Relaxed point defects in Tl4Sr5O7 (P21/m)

Each is one defect in a periodic cell, named by the atoms that it adds and removes. Nearby atoms may have rearranged, and its site needn't be the most stable one. Unless it was free, the lattice is the bulk crystal's, which may come from another functional.

O in place of one Tl atom (O43Sr30Tl23, charge +3), loosely relaxed in r2SCAN+rVV10:
96
Lattice="0 10.7161 0 -4.1099 0 11.5245 15.0488 0 -0.0089" pbc="T T T"
Tl 9.064 6.379 0.41
Tl 8.932 9.873 0.387
Tl 8.974 2.661 0.736
Tl 12.212 0.817 1.003
Tl 12.212 4.615 0.986
Tl 12.195 8.088 1.074
Tl 0.301 2.709 1.671
O 7.871 4.459 1.717
Tl 0.336 6.335 1.715
Tl 0.286 9.858 1.67
O 7.905 0.979 1.799
O 7.862 8.079 1.775
O 10.699 2.706 2.091
Tl 3.411 4.483 2.347
Tl 3.426 0.945 2.361
O 10.992 6.291 2.39
O 11.038 9.85 2.405
Tl 3.429 8.083 2.482
Sr 6.576 6.286 2.937
Sr 6.548 9.882 2.895
O -0.938 0.923 3.014
Sr 6.5 2.695 3.001
O -0.931 4.517 2.962
O -0.902 8.057 3.003
Sr 9.673 8.082 3.537
Sr 9.654 0.871 3.579
O 2.17 2.694 3.635
Sr 9.644 4.538 3.557
O 2.194 6.327 3.607
O 2.22 9.818 3.62
Sr 12.765 2.708 4.093
O 5.241 0.91 4.234
O 5.243 4.511 4.208
Sr 12.775 6.29 4.155
O 5.217 8.075 4.168
Sr 12.786 9.838 4.175
Sr 0.822 0.895 4.815
O 8.267 2.714 4.772
Sr 0.813 4.493 4.779
O 8.272 6.287 4.774
O 8.246 9.853 4.766
Sr 0.821 8.079 4.868
O 11.422 0.946 5.366
O 11.411 4.47 5.361
Sr 3.908 2.71 5.478
Sr 3.919 6.269 5.462
O 11.447 8.058 5.454
Sr 3.912 9.874 5.525
O -0.488 2.696 5.998
O -0.488 6.271 6.037
Sr 7.005 0.925 6.103
Sr 7.011 4.499 6.097
Sr 7.012 8.078 6.085
O -0.463 9.837 6.096
Sr 10.101 2.701 6.666
Sr 10.143 6.28 6.695
Sr 10.123 9.841 6.686
O 2.652 4.455 6.812
O 2.673 8.056 6.798
O 2.671 0.946 6.857
Sr -1.872 4.458 7.24
Sr -1.892 0.896 7.269
O 5.671 2.735 7.349
O 5.671 6.298 7.344
Sr -1.819 8.058 7.352
O 5.654 9.853 7.426
O 8.79 8.056 7.846
O 8.781 0.922 7.869
Sr 1.149 2.662 7.939
O 8.791 4.49 7.869
Sr 1.232 6.223 7.935
Sr 1.25 9.88 8.115
O 11.847 2.697 8.457
O 11.931 6.239 8.514
O 11.867 9.832 8.481
Sr 4.437 4.563 8.618
Sr 4.406 8.012 8.608
Sr 4.462 0.996 8.686
O -0.244 0.945 9.047
O -0.167 4.449 9.017
Tl 7.569 2.718 9.163
Tl 7.635 6.296 9.174
O -0.092 7.974 9.215
Tl 7.599 9.845 9.188
Tl 10.641 0.922 9.785
Tl 10.633 4.423 9.797
Tl 10.671 8.075 9.828
O 2.817 6.163 9.874
O 2.791 10.484 10.034
O 2.748 9.05 10.069
O 4.049 2.886 10.338
Tl -1.406 6.062 10.325
Tl -1.278 2.651 10.382
Tl -1.335 9.928 10.451
Tl 1.333 7.574 11.079
Tl 2.007 4.22 11.175

O in place of one Tl atom (O43Sr30Tl23, charge -1), loosely relaxed in r2SCAN+rVV10:
96
Lattice="0 10.7161 0 -4.1099 0 11.5245 15.0488 0 -0.0089" pbc="T T T"
Tl 9.146 2.68 0.518
Tl 9.114 6.247 0.524
Tl 9.114 9.829 0.523
Tl 12.198 0.902 1.111
Tl 12.196 4.456 1.112
Tl 12.202 8.038 1.108
Tl 0.262 2.68 1.672
Tl 0.277 6.253 1.684
Tl 0.277 9.82 1.684
O 7.996 0.908 1.873
O 7.995 4.452 1.873
O 7.971 8.038 1.874
Tl 3.372 0.865 2.303
Tl 3.372 4.493 2.305
Tl 3.403 8.037 2.376
O 10.999 2.679 2.469
O 11.01 6.249 2.46
O 11.009 9.826 2.459
O -0.963 0.89 3.009
Sr 6.628 2.679 2.976
O -0.963 4.468 3.008
Sr 6.622 6.241 2.965
O -0.928 8.037 3.024
Sr 6.622 9.836 2.963
O 2.07 2.678 3.558
Sr 9.694 4.459 3.649
O 2.161 6.257 3.644
Sr 9.694 8.037 3.607
O 2.161 9.817 3.643
Sr 9.693 0.899 3.65
O 5.234 0.895 4.135
O 5.234 4.464 4.134
Sr 12.766 2.679 4.211
Sr 12.794 6.249 4.187
O 5.279 8.039 4.201
Sr 12.793 9.824 4.186
Sr 0.804 0.882 4.798
Sr 0.805 4.475 4.797
Sr 0.847 8.037 4.819
O 8.289 2.681 4.895
O 8.293 6.24 4.854
O 8.293 9.833 4.856
Sr 3.82 2.68 5.279
Sr 3.958 6.233 5.443
O 11.51 8.037 5.431
Sr 3.957 9.842 5.445
O 11.471 0.898 5.484
O 11.469 4.46 5.484
O -0.492 2.68 6.048
O -0.48 6.249 6.048
O -0.481 9.825 6.048
Sr 7.036 8.034 6.144
Sr 7.065 0.925 6.259
Sr 7.064 4.435 6.26
O 2.623 0.893 6.674
O 2.622 4.467 6.674
Sr 10.192 6.292 6.706
O 2.682 8.036 6.721
Sr 10.194 9.785 6.707
Sr 10.086 2.679 6.839
O 5.342 2.678 7.038
Sr -1.824 0.896 7.342
Sr -1.825 4.464 7.342
Sr -1.78 8.038 7.326
O 5.677 6.234 7.352
O 5.681 9.839 7.351
O 8.951 0.731 7.887
Sr 1.27 2.68 7.919
O 8.954 4.629 7.887
Sr 1.285 6.243 7.93
O 8.84 8.039 7.903
Sr 1.286 9.833 7.929
O 6.287 2.685 8.193
O 11.926 2.679 8.52
O 11.958 6.278 8.51
O 11.959 9.797 8.51
Sr 4.396 0.919 8.64
Sr 4.393 4.439 8.64
Sr 4.394 8.039 8.641
O -0.052 0.892 9.091
O -0.053 4.467 9.092
O -0.032 8.038 9.085
Tl 7.653 6.174 9.195
Tl 7.654 9.901 9.197
O 2.976 2.679 9.684
O 3.008 6.237 9.679
O 3.009 9.839 9.679
Tl 10.59 0.894 9.79
Tl 10.589 4.464 9.79
Tl 10.691 8.037 9.81
Tl -1.284 2.679 10.421
Tl -1.269 6.25 10.409
Tl -1.269 9.825 10.41
Tl 1.841 0.895 11.026
Tl 1.842 4.464 11.026
Tl 1.844 8.038 11.023

O in place of one Tl atom (O43Sr30Tl23, charge -3), relaxed in r2SCAN+rVV10:
96
Lattice="0 10.7161 0 -4.1099 0 11.5245 15.0488 0 -0.0089" pbc="T T T"
Tl 9.21 2.598 0.224
Tl 9.132 6.273 0.292
Tl 8.945 9.812 0.543
Tl 12.11 4.411 0.824
Tl 12.159 0.873 1.041
Tl 12.148 8.01 1.028
Tl 0.269 2.694 1.676
O 7.974 4.445 1.72
Tl 0.261 6.2 1.67
Tl 0.279 9.807 1.663
O 7.819 0.756 1.977
O 7.81 8.133 1.985
Tl 3.401 0.878 2.385
O 11.033 2.66 2.387
Tl 3.407 4.456 2.371
O 11.038 6.241 2.383
Tl 3.416 8.006 2.412
O 11.029 9.821 2.417
Sr 6.635 2.653 2.896
Sr 6.631 6.233 2.912
O -0.906 0.879 3.004
O -0.884 8.025 3.012
Sr 6.516 9.806 3.047
O -0.813 4.459 3.072
Sr 9.666 0.887 3.534
Sr 9.701 4.451 3.483
Sr 9.671 8.024 3.521
O 2.156 2.656 3.615
O 2.205 6.246 3.665
O 2.187 9.802 3.672
Sr 12.797 2.689 4.119
Sr 12.808 6.223 4.106
Sr 12.81 9.812 4.128
O 5.218 0.903 4.225
O 5.267 4.453 4.167
O 5.233 7.984 4.269
Sr 0.84 0.883 4.805
O 8.306 2.676 4.8
Sr 0.868 4.452 4.832
O 8.304 6.22 4.786
Sr 0.852 8.012 4.817
O 8.311 9.81 4.854
O 11.498 0.914 5.389
Sr 3.934 2.674 5.438
O 11.461 4.456 5.391
O 11.517 8.021 5.367
Sr 3.971 6.207 5.493
Sr 3.945 9.808 5.493
O -0.474 2.662 6.034
O -0.47 6.241 6.034
O -0.469 9.812 6.023
Sr 7.052 0.911 6.19
Sr 7.05 4.404 6.192
Sr 7.072 7.999 6.156
Sr 10.152 6.274 6.641
Sr 10.207 9.827 6.603
O 2.634 0.868 6.728
Sr 10.1 2.677 6.705
O 2.605 4.451 6.693
O 2.673 8.017 6.752
O 5.558 2.623 7.225
Sr -1.823 0.896 7.28
Sr -1.839 4.455 7.267
Sr -1.806 8.021 7.273
O 5.701 6.22 7.363
O 5.696 9.796 7.352
O 8.938 0.777 7.828
O 8.927 4.548 7.824
O 8.947 8.137 7.784
Sr 1.28 2.677 7.946
Sr 1.266 9.809 7.947
Sr 1.288 6.215 7.953
O 11.909 2.669 8.431
O 11.93 6.254 8.436
O 11.964 9.81 8.448
Sr 4.412 0.898 8.623
Sr 4.509 4.391 8.694
Sr 4.408 7.999 8.666
O -0.111 4.448 9.039
O -0.085 0.885 9.05
O -0.077 8.016 9.05
Tl 7.686 9.825 9.124
Tl 7.596 6.022 9.326
Tl 10.572 0.903 9.713
O 2.99 2.651 9.711
Tl 10.575 4.433 9.707
O 3.004 6.205 9.701
Tl 10.615 8.021 9.705
O 2.99 9.801 9.679
Tl -1.299 2.675 10.374
Tl -1.305 6.231 10.366
Tl -1.319 9.812 10.361
O 6.064 4.427 10.572
Tl 1.849 0.875 11.047
Tl 1.841 8.013 11.049
Tl 1.911 4.443 11.079

O in place of one Tl atom (O43Sr30Tl23, charge +2, atomic moments summing to 0.9 μB), loosely relaxed in r2SCAN+rVV10:
96
Lattice="0 10.7161 0 -4.1099 0 11.5245 15.0488 0 -0.0089" pbc="T T T"
Tl 9.151 6.308 0.464
Tl 9.104 9.8 0.543
Tl 8.993 2.659 0.722
Tl 12.247 0.819 1.011
Tl 12.243 4.558 1.03
Tl 12.246 8.03 1.084
Tl 0.269 2.685 1.671
O 7.9 4.439 1.75
Tl 0.291 6.252 1.694
Tl 0.288 9.824 1.687
O 7.935 0.935 1.776
O 7.963 8.072 1.804
O 10.712 2.678 2.118
Tl 3.356 4.474 2.348
Tl 3.331 8.048 2.347
Tl 3.378 0.893 2.352
O 10.996 6.253 2.411
O 10.954 9.829 2.366
Sr 6.57 6.282 2.92
Sr 6.54 9.835 2.883
O -1.008 0.902 3.005
Sr 6.49 2.676 2.964
O -0.998 4.456 3.006
O -0.97 8.043 3.004
Sr 9.623 0.868 3.609
O 2.145 2.674 3.628
Sr 9.634 4.503 3.585
Sr 9.668 8.038 3.585
O 2.125 6.245 3.652
O 2.144 9.844 3.654
O 5.237 0.888 4.191
Sr 12.739 2.687 4.151
O 5.241 4.487 4.18
Sr 12.765 6.258 4.194
O 5.242 8.05 4.162
Sr 12.752 9.814 4.176
Sr 0.78 0.892 4.784
O 8.243 2.688 4.765
Sr 0.788 4.464 4.798
O 8.261 6.256 4.764
Sr 0.791 8.041 4.819
O 8.243 9.835 4.765
O 11.382 0.915 5.382
O 11.391 4.447 5.4
Sr 3.899 6.259 5.418
Sr 3.897 2.68 5.461
O 11.416 8.043 5.458
Sr 3.905 9.837 5.464
O -0.518 2.674 6.03
O -0.505 6.25 6.05
Sr 6.971 0.897 6.094
Sr 6.998 4.478 6.071
Sr 6.994 8.052 6.07
O -0.507 9.83 6.054
Sr 10.072 2.686 6.692
Sr 10.12 6.257 6.718
Sr 10.096 9.821 6.708
O 2.653 0.918 6.796
O 2.647 4.42 6.775
O 2.661 8.052 6.769
Sr -1.925 0.891 7.281
O 5.666 2.689 7.325
Sr -1.87 4.457 7.307
O 5.67 6.282 7.316
Sr -1.836 8.041 7.346
O 5.654 9.833 7.399
O 8.751 0.895 7.871
Sr 1.164 2.637 7.934
O 8.754 4.471 7.869
O 8.766 8.038 7.856
Sr 1.193 9.86 7.932
Sr 1.251 6.215 7.95
O 11.82 2.686 8.464
O 11.896 6.246 8.495
O 11.843 9.818 8.479
Sr 4.444 4.536 8.566
Sr 4.388 7.979 8.577
Sr 4.384 0.954 8.673
O -0.23 0.918 8.99
O -0.111 4.432 9.041
O -0.014 8.039 9.111
Tl 7.542 2.684 9.17
Tl 7.62 6.276 9.166
Tl 7.563 9.823 9.168
O 2.97 6.209 9.742
Tl 10.664 0.896 9.81
Tl 10.667 4.446 9.816
Tl 10.701 8.058 9.841
O 3.124 9.728 9.83
O 2.339 0.14 10.052
O 4.111 2.888 10.307
Tl -1.242 2.653 10.421
Tl -1.303 6.178 10.405
Tl -1.185 9.902 10.452
Tl 2.046 4.334 11.101
Tl 1.651 7.811 11.081

O in place of one Tl atom (O43Sr30Tl23, charge -2, atomic moments summing to 0.8 μB), loosely relaxed in r2SCAN+rVV10:
96
Lattice="0 10.7161 0 -4.1099 0 11.5245 15.0488 0 -0.0089" pbc="T T T"
Tl 9.16 6.263 0.307
Tl 9.024 2.642 0.501
Tl 9.027 9.786 0.495
Tl 12.08 4.388 0.786
Tl 12.163 0.866 1.034
Tl 12.188 8 1.04
Tl 0.269 2.699 1.675
Tl 0.267 6.19 1.671
Tl 0.286 9.81 1.656
O 7.961 4.429 1.764
O 7.889 0.88 1.886
O 7.859 8.154 1.922
Tl 3.39 0.888 2.359
O 10.976 2.654 2.354
Tl 3.395 4.466 2.359
O 11.026 6.248 2.372
Tl 3.405 8.023 2.386
O 11.021 9.823 2.405
Sr 6.629 6.262 2.889
O -0.925 0.881 2.989
Sr 6.584 2.691 2.96
O -0.903 8.023 2.992
Sr 6.555 9.846 2.984
O -0.825 4.448 3.066
Sr 9.702 4.47 3.515
Sr 9.686 8.032 3.511
Sr 9.684 0.883 3.57
O 2.164 2.654 3.616
O 2.214 6.242 3.659
O 2.178 9.812 3.657
Sr 12.791 2.681 4.112
Sr 12.815 6.219 4.1
Sr 12.809 9.81 4.126
O 5.246 0.908 4.206
O 5.28 4.478 4.177
O 5.268 8.016 4.215
Sr 0.828 0.886 4.794
O 8.303 2.677 4.809
Sr 0.867 4.448 4.825
O 8.3 6.24 4.773
Sr 0.851 8.01 4.791
O 8.307 9.827 4.818
O 11.476 0.904 5.398
Sr 3.931 2.676 5.446
O 11.463 4.446 5.39
O 11.505 8.024 5.368
Sr 3.975 6.221 5.479
Sr 3.956 9.814 5.461
O -0.481 2.659 6.035
O -0.468 6.241 6.032
O -0.467 9.808 6.019
Sr 7.054 8.029 6.115
Sr 7.041 0.916 6.199
Sr 7.043 4.411 6.184
Sr 10.181 6.266 6.628
Sr 10.192 9.804 6.632
O 2.645 0.867 6.718
Sr 10.094 2.676 6.73
O 2.629 4.451 6.699
O 2.679 8.019 6.732
O 5.559 2.636 7.24
Sr -1.825 0.888 7.287
Sr -1.827 4.452 7.279
Sr -1.794 8.017 7.277
O 5.729 6.227 7.364
O 5.695 9.8 7.351
O 8.928 0.762 7.839
O 8.922 4.582 7.828
O 8.896 8.066 7.813
Sr 1.293 2.666 7.948
Sr 1.303 6.212 7.949
Sr 1.275 9.809 7.939
O 11.904 2.667 8.439
O 11.932 6.256 8.438
O 11.946 9.795 8.448
Sr 4.403 0.896 8.625
Sr 4.397 7.995 8.641
Sr 4.526 4.372 8.736
O -0.083 4.442 9.05
O -0.075 0.88 9.055
O -0.062 8.015 9.053
Tl 7.675 9.835 9.138
Tl 7.649 6.125 9.201
Tl 10.581 0.892 9.737
O 2.99 2.623 9.739
Tl 10.605 4.442 9.732
O 3.019 6.193 9.7
Tl 10.67 8.025 9.738
O 3 9.786 9.681
Tl -1.311 2.667 10.377
Tl -1.296 6.228 10.362
Tl -1.308 9.808 10.361
O 5.941 4.176 10.793
Tl 1.826 0.846 11.029
Tl 1.868 4.448 11.049
Tl 1.844 8.001 11.031

Sr in place of one O atom (O41Sr31Tl24, charge +2), loosely relaxed in r2SCAN+rVV10:
96
Lattice="0 10.7161 0 -4.1099 0 11.5245 15.0488 0 -0.0089" pbc="T T T"
Tl 9.224 2.734 0.426
Tl 9.155 6.184 0.437
Tl 9.32 9.693 0.45
Tl 12.273 0.864 1.051
Tl 12.238 4.441 1.085
Tl 12.283 7.986 1.059
O 7.925 0.833 1.621
Tl 0.333 2.622 1.715
Tl 0.342 6.221 1.719
Tl 0.331 9.786 1.668
O 7.969 4.426 1.774
O 7.995 7.991 1.759
Tl 3.402 4.432 2.32
O 11.016 2.635 2.39
O 11.045 6.223 2.388
Tl 3.39 8.026 2.426
O 11.05 9.794 2.411
Tl 3.386 0.782 2.488
Sr 6.589 2.653 2.822
Sr 6.597 6.21 2.841
Sr 6.593 9.757 2.837
O -0.906 0.9 2.99
O -0.901 4.417 3.001
O -0.898 8.003 2.99
Sr 9.678 0.856 3.495
Sr 9.696 4.441 3.534
Sr 9.713 7.993 3.542
O 2.168 2.597 3.64
O 2.127 6.254 3.661
O 2.16 9.785 3.697
O 5.231 0.852 4.113
Sr 12.78 2.647 4.122
O 5.225 4.425 4.093
Sr 12.797 6.232 4.132
O 5.251 7.997 4.141
Sr 12.801 9.79 4.169
O 8.271 2.635 4.704
O 8.283 6.218 4.73
O 8.281 9.8 4.699
Sr 0.813 0.853 4.845
Sr 0.848 4.432 4.795
Sr 0.807 8.012 4.849
O 11.46 0.87 5.438
Sr 3.939 2.65 5.411
O 11.445 4.439 5.391
Sr 3.91 6.215 5.424
O 11.471 8.005 5.441
Sr 3.951 9.776 5.439
Sr 7.034 0.851 5.999
Sr 6.996 4.437 5.995
O -0.491 6.224 6.029
Sr 7.017 8.007 6
O -0.48 2.613 6.072
O -0.492 9.833 6.145
Sr 10.113 2.66 6.629
Sr 10.133 6.233 6.649
O 2.659 0.856 6.74
O 2.655 4.412 6.744
O 2.651 8.026 6.746
Sr 10.118 9.782 6.661
Sr -1.824 4.449 7.149
Sr -1.921 0.905 7.289
O 5.697 2.648 7.277
O 5.678 6.217 7.286
O 5.704 9.792 7.277
Sr -1.844 7.972 7.365
O 8.727 4.45 7.747
O 8.786 0.877 7.793
O 8.747 7.999 7.764
Sr 1.324 2.705 7.917
Sr 1.346 9.745 7.943
Sr 1.205 6.215 8.006
O 11.882 9.815 8.448
Sr 4.435 0.861 8.542
O 11.849 2.73 8.487
Sr 4.368 4.441 8.639
O 11.868 6.068 8.568
Sr 4.408 8 8.58
O -0.097 4.337 8.994
Tl 7.465 6.327 9.045
Tl 7.481 2.573 9.057
O -0.032 8.116 9.051
Tl 7.623 9.775 9.1
O 3.043 2.577 9.695
Tl 10.04 4.511 9.682
O 3.02 6.265 9.673
O 3.125 9.811 9.725
Tl 10.647 0.942 9.779
Tl 10.722 7.915 9.877
Sr -2.066 4.119 10.24
Tl -1.549 9.764 10.362
Tl -0.942 6.924 10.896
Tl 1.737 4.45 11.045
Tl 2.061 8.008 11.113
Tl 2.317 0.788 11.157
Tl -0.403 1.736 11.174

Sr in place of one O atom (O41Sr31Tl24, charge +4), relaxed in r2SCAN+rVV10:
96
Lattice="0 10.7161 0 -4.1099 0 11.5245 15.0488 0 -0.0089" pbc="T T T"
Tl 9.232 2.597 0.418
Tl 9.188 6.209 0.416
Tl 9.271 9.748 0.444
Tl 4.194 6.418 0.643
Tl 12.25 0.837 1.007
Tl 12.243 4.411 1.016
Tl 12.251 7.958 1.026
O 7.863 0.824 1.633
O 7.678 4.389 1.577
Tl 0.284 6.185 1.644
Tl 0.255 9.759 1.636
Tl 0.283 2.624 1.651
O 7.942 7.967 1.715
Tl 3.389 0.845 2.348
O 10.965 2.614 2.343
O 10.996 6.179 2.345
O 10.993 9.776 2.348
Tl 3.366 4.241 2.522
Tl 3.266 8.165 2.613
O -0.924 0.83 2.945
Sr 6.571 2.591 2.936
Sr 6.573 9.753 2.879
O -0.932 4.38 2.975
Sr 6.608 6.203 2.957
O -0.933 7.996 2.979
Sr 9.658 0.827 3.497
Sr 9.653 4.403 3.468
Sr 9.685 7.979 3.502
O 2.179 6.192 3.631
O 2.148 2.598 3.702
O 2.15 9.761 3.732
Sr 12.752 2.618 4.074
Sr 12.76 6.181 4.094
O 5.177 8.01 4.149
Sr 12.758 9.765 4.079
O 5.236 0.827 4.155
O 5.218 4.393 4.18
O 8.281 2.625 4.716
O 8.282 6.184 4.738
O 8.269 9.766 4.72
Sr 0.801 0.83 4.815
Sr 0.797 4.417 4.79
Sr 0.769 7.954 4.824
O 11.421 4.388 5.348
O 11.445 0.832 5.396
O 11.422 7.99 5.354
Sr 3.942 2.595 5.458
Sr 3.908 6.195 5.452
Sr 3.948 9.801 5.494
O -0.501 6.177 6.031
Sr 7.03 0.833 6.056
O -0.495 2.583 6.089
Sr 7.031 4.404 6.062
Sr 7.024 7.99 6.06
O -0.491 9.802 6.095
Sr 10.11 2.632 6.62
Sr 10.114 6.184 6.587
Sr 10.096 9.758 6.621
O 2.6 0.834 6.787
O 2.646 4.402 6.756
O 2.636 7.997 6.772
Sr -1.955 0.828 7.174
Sr -1.837 4.372 7.211
Sr -1.882 8.004 7.181
O 5.703 2.63 7.302
O 5.696 6.205 7.291
O 5.712 9.767 7.32
O 8.813 0.842 7.815
O 8.818 4.405 7.834
O 8.815 7.974 7.821
Sr 1.333 2.709 7.862
Sr 1.315 9.667 7.906
Sr 1.237 6.215 7.988
O 11.872 6.17 8.347
O 11.918 2.614 8.461
O 11.885 9.768 8.451
Sr 4.422 0.859 8.613
Sr 4.466 4.43 8.557
Sr 4.438 7.975 8.604
O -0.238 7.968 9.028
Tl 7.589 2.602 9.123
Tl 7.595 6.201 9.125
Tl 7.583 9.788 9.123
O -0.104 4.409 9.16
O 3.02 2.629 9.659
Tl 10.542 4.372 9.74
O 3.021 6.206 9.746
Tl 10.538 8.021 9.735
O 3.051 9.832 9.661
Tl 10.628 0.83 9.763
Tl -1.641 6.21 10.009
Tl -1.445 2.739 10.409
Tl -1.393 9.654 10.362
Sr 2.136 4.342 11.03
Tl 2.062 0.83 11.15
Tl 2.195 8.167 11.113

Sr in place of one O atom (O41Sr31Tl24, charge +3, atomic moments summing to 0.4 μB), relaxed in r2SCAN+rVV10:
96
Lattice="0 10.7161 0 -4.1099 0 11.5245 15.0488 0 -0.0089" pbc="T T T"
Tl 9.207 2.577 0.429
Tl 9.169 6.212 0.413
Tl 9.249 9.765 0.46
Tl 4.199 6.439 0.653
Tl 12.252 0.839 1.02
Tl 12.236 4.409 1.023
Tl 12.246 7.957 1.034
Tl 0.286 2.622 1.646
O 7.664 4.387 1.568
Tl 0.28 6.188 1.647
Tl 0.257 9.765 1.636
O 7.918 0.821 1.698
O 7.937 7.965 1.728
Tl 3.382 0.847 2.345
O 10.969 2.619 2.351
O 10.992 6.178 2.355
O 10.995 9.77 2.352
Tl 3.358 4.247 2.515
Tl 3.26 8.175 2.621
Sr 6.575 2.584 2.928
Sr 6.578 9.758 2.874
O -0.947 0.833 2.955
O -0.939 4.39 2.976
Sr 6.605 6.201 2.957
O -0.942 7.985 2.984
Sr 9.672 0.826 3.517
Sr 9.653 4.402 3.474
Sr 9.684 7.979 3.509
O 2.168 6.198 3.636
O 2.143 2.595 3.698
O 2.141 9.767 3.74
Sr 12.753 2.62 4.088
Sr 12.755 6.181 4.107
Sr 12.758 9.764 4.093
O 5.238 0.827 4.153
O 5.228 4.393 4.182
O 5.19 8.01 4.158
O 8.277 2.628 4.719
O 8.282 6.182 4.737
O 8.264 9.764 4.726
Sr 0.79 0.832 4.806
Sr 0.794 4.417 4.787
Sr 0.762 7.955 4.827
O 11.443 0.832 5.405
O 11.415 4.391 5.355
Sr 3.91 6.195 5.444
O 11.418 7.986 5.363
Sr 3.939 2.598 5.452
Sr 3.945 9.802 5.495
O -0.507 6.173 6.031
Sr 7.026 0.834 6.056
O -0.502 2.592 6.066
Sr 7.028 4.405 6.062
Sr 7.019 7.988 6.06
O -0.501 9.793 6.069
Sr 10.109 2.63 6.626
Sr 10.111 6.184 6.604
Sr 10.093 9.757 6.625
O 2.653 4.403 6.741
O 2.613 0.836 6.766
O 2.644 7.996 6.759
Sr -1.934 0.825 7.205
Sr -1.833 4.367 7.227
Sr -1.88 8.007 7.2
O 5.701 2.631 7.301
O 5.688 6.207 7.29
O 5.71 9.771 7.32
O 8.804 0.842 7.816
O 8.804 4.404 7.828
O 8.8 7.971 7.817
Sr 1.317 2.687 7.855
Sr 1.293 9.686 7.901
Sr 1.245 6.214 7.972
O 11.891 2.614 8.443
O 11.877 6.168 8.353
O 11.855 9.767 8.43
Sr 4.457 4.43 8.549
Sr 4.416 0.863 8.612
Sr 4.428 7.981 8.592
O -0.201 7.96 9.005
Tl 7.597 2.606 9.125
O -0.06 4.403 9.141
Tl 7.611 6.199 9.129
Tl 7.59 9.781 9.126
O 3.016 2.636 9.645
O 3.041 9.845 9.645
O 3.024 6.209 9.741
Tl 10.652 0.823 9.762
Tl 10.587 4.345 9.76
Tl 10.583 8.037 9.756
Tl -1.615 6.199 10.01
Tl -1.358 2.63 10.375
Tl -1.327 9.705 10.367
Sr 2.104 4.342 11.005
Tl 1.986 0.852 11.103
Tl 2.177 8.186 11.083

Sr in place of one Tl atom (O42Sr31Tl23, charge +1), loosely relaxed in r2SCAN+rVV10:
96
Lattice="0 10.7161 0 -4.1099 0 11.5245 15.0488 0 -0.0089" pbc="T T T"
Tl 9.085 2.737 0.449
Tl 9.087 9.766 0.449
Tl 9.114 6.249 0.496
Tl 12.199 0.891 1.082
Tl 12.215 4.462 1.091
Tl 12.215 8.04 1.09
O 7.613 0.893 1.583
Tl 0.269 2.668 1.676
Tl 0.271 6.25 1.686
Tl 0.267 9.833 1.677
O 7.966 4.467 1.838
O 7.967 8.034 1.836
Tl 3.377 4.479 2.346
Tl 3.377 8.021 2.345
Tl 3.452 0.892 2.395
O 10.986 2.662 2.424
O 11.013 6.251 2.416
O 10.985 9.836 2.425
Sr 6.591 6.251 2.915
O -0.948 0.893 3.013
Sr 6.576 2.716 2.963
O -0.945 4.454 3.011
O -0.946 8.045 3.012
Sr 6.58 9.784 2.962
Sr 9.651 0.892 3.536
O 2.195 2.635 3.609
Sr 9.702 4.47 3.59
Sr 9.699 8.03 3.591
O 2.197 9.865 3.608
O 2.15 6.25 3.655
O 5.265 0.891 4.209
Sr 12.765 2.672 4.174
O 5.261 4.473 4.192
Sr 12.783 6.248 4.174
O 5.26 8.031 4.193
Sr 12.766 9.829 4.173
Sr 0.824 0.889 4.797
O 8.28 2.668 4.784
Sr 0.822 4.455 4.793
O 8.283 6.249 4.81
Sr 0.822 8.047 4.791
O 8.28 9.834 4.786
O 11.426 0.891 5.437
Sr 3.935 2.682 5.443
Sr 3.936 6.25 5.438
Sr 3.931 9.818 5.447
O 11.451 4.465 5.462
O 11.452 8.036 5.46
O -0.489 2.668 6.05
O -0.485 6.251 6.025
Sr 7.023 0.894 6.104
Sr 7.013 4.472 6.114
Sr 7.015 8.026 6.114
O -0.491 9.832 6.051
O 2.663 0.894 6.724
Sr 10.139 2.673 6.695
O 2.662 4.461 6.727
Sr 10.132 6.252 6.702
O 2.661 8.036 6.728
Sr 10.139 9.828 6.696
Sr -1.801 0.893 7.344
Sr -1.822 4.468 7.311
Sr -1.825 8.033 7.312
O 5.676 2.684 7.354
O 5.672 6.25 7.375
O 5.679 9.816 7.353
O 8.808 0.892 7.877
Sr 1.258 2.691 7.918
O 8.809 4.458 7.873
Sr 1.239 6.249 7.912
O 8.808 8.043 7.873
Sr 1.261 9.81 7.915
O 11.922 2.675 8.493
O 11.908 6.25 8.494
O 11.923 9.827 8.494
Sr 4.387 0.89 8.58
Sr 4.338 4.463 8.629
Sr 4.339 8.039 8.629
O -0.069 4.465 9.084
O -0.068 8.035 9.081
O 0.008 0.891 9.198
Tl 7.591 2.683 9.173
Tl 7.584 6.251 9.177
Tl 7.592 9.818 9.175
O 2.958 2.643 9.729
O 2.922 6.251 9.723
O 2.957 9.854 9.73
Tl 10.671 0.893 9.819
Tl 10.669 4.469 9.816
Tl 10.668 8.032 9.815
Tl -1.305 2.704 10.408
Tl -1.29 6.252 10.409
Tl -1.304 9.794 10.405
Sr 1.882 0.891 11.035
Tl 1.795 4.479 11.016
Tl 1.792 8.02 11.017
